Relaxed crystal structures

Sm3ThAs4 (Cmmm), relaxed in r2SCAN+rVV10:
{"group": "Cmmm", "cell": {"a": 8.393, "b": 11.873, "c": 4.203}, "sites": [["Sm", "2a", 0, 0, 0], ["Sm", "4f", 0.25, 0.25, 0.5], ["Th", "2b", 0.5, 0, 0], ["As", "4h", 0.2491, 0, 0.5], ["As", "4i", 0, 0.25, 0]]}

Y3ThSb4 (Cmmm), relaxed in r2SCAN+rVV10:
{"group": "Cmmm", "cell": {"a": 8.797, "b": 12.452, "c": 4.409}, "sites": [["Y", "2a", 0, 0, 0], ["Y", "4f", 0.25, 0.25, 0.5], ["Th", "2b", 0.5, 0, 0], ["Sb", "4h", 0.2441, 0, 0.5], ["Sb", "4i", 0, 0.2474, 0]]}

PrTh3As4 (Cmmm), relaxed in r2SCAN+rVV10:
{"group": "Cmmm", "cell": {"a": 8.495, "b": 12.017, "c": 4.248}, "sites": [["Pr", "2a", 0, 0, 0], ["Th", "2b", 0.5, 0, 0], ["Th", "4f", 0.25, 0.25, 0.5], ["As", "4h", 0.2533, 0, 0.5], ["As", "4i", 0, 0.2514, 0]]}

LaY3Sb4 (Cmmm), relaxed in r2SCAN+rVV10:
{"group": "Cmmm", "cell": {"a": 8.867, "b": 12.544, "c": 4.439}, "sites": [["Y", "2a", 0, 0, 0], ["Y", "4f", 0.25, 0.25, 0.5], ["La", "2b", 0.5, 0, 0], ["Sb", "4h", 0.241, 0, 0.5], ["Sb", "4i", 0, 0.2455, 0]]}

CaLa3Te4 (Cmmm), relaxed in LDA:
{"group": "Cmmm", "cell": {"a": 8.977, "b": 12.606, "c": 4.438}, "sites": [["Ca", "2a", 0, 0, 0], ["La", "2b", 0.5, 0, 0], ["La", "4f", 0.25, 0.25, 0.5], ["Te", "4h", 0.2414, 0, 0.5], ["Te", "4i", 0, 0.2454, 0]]}
